Relaxed point defects in LaPd3Al2 (P6/mmm)

Each is one defect in a periodic cell, named by the atoms that it adds and removes. Nearby atoms may have rearranged, and its site needn't be the most stable one. Unless it was free, the lattice is the bulk crystal's, which may come from another functional.

One Pd vacancy (Al18La9Pd26), relaxed in r2SCAN:
53
Lattice="-8.497 -4.9058 0 8.497 -4.9058 0 0 0 11.8472" pbc="T T T"
Al 0.012 -6.547 0.001
Al 5.653 -6.547 0.001
La 2.832 -4.906 0.021
Al 0.012 -3.265 0.001
Al 5.653 -3.265 0.001
Al -5.665 -6.531 0.073
Al -5.665 -3.28 0.073
Pd -1.416 -7.359 1.975
Pd 1.415 -7.344 1.975
Pd 4.25 -7.344 1.975
Pd -0.054 -4.906 1.975
Pd 5.719 -4.906 1.975
Pd -1.416 -2.453 1.975
Pd 1.415 -2.467 1.975
Pd 4.25 -2.467 1.975
Al -5.665 -6.531 3.876
Al 0.012 -6.547 3.948
Al 5.653 -6.547 3.948
La 2.832 -4.906 3.928
Al -5.665 -3.28 3.876
Al 0.012 -3.265 3.948
Al 5.653 -3.265 3.948
La -2.816 -4.906 3.955
La 8.48 -4.906 3.955
Pd -5.665 -4.906 5.789
Pd -1.416 -7.359 5.913
Pd 1.424 -7.36 5.946
Pd 4.24 -7.36 5.946
Pd 0.008 -4.906 5.921
Pd 5.657 -4.906 5.921
Pd -1.416 -2.453 5.913
Pd 1.424 -2.451 5.946
Pd 4.24 -2.451 5.946
Al -2.834 -8.169 7.898
Al 0.002 -6.548 7.898
Al -5.665 -6.448 7.898
La -2.805 -4.906 7.898
La 2.832 -4.906 7.898
La 8.469 -4.906 7.898
Al -5.665 -3.363 7.898
Al 0.002 -3.264 7.898
Al -2.834 -1.642 7.898
Pd -1.416 -7.359 9.883
Pd 1.424 -7.36 9.85
Pd 4.24 -7.36 9.85
Pd 0.008 -4.906 9.875
Pd 5.657 -4.906 9.875
Pd -1.416 -2.453 9.883
Pd 1.424 -2.451 9.85
Pd 4.24 -2.451 9.85
Pd -5.665 -4.906 10.008
La -2.816 -4.906 11.841
La 8.48 -4.906 11.841
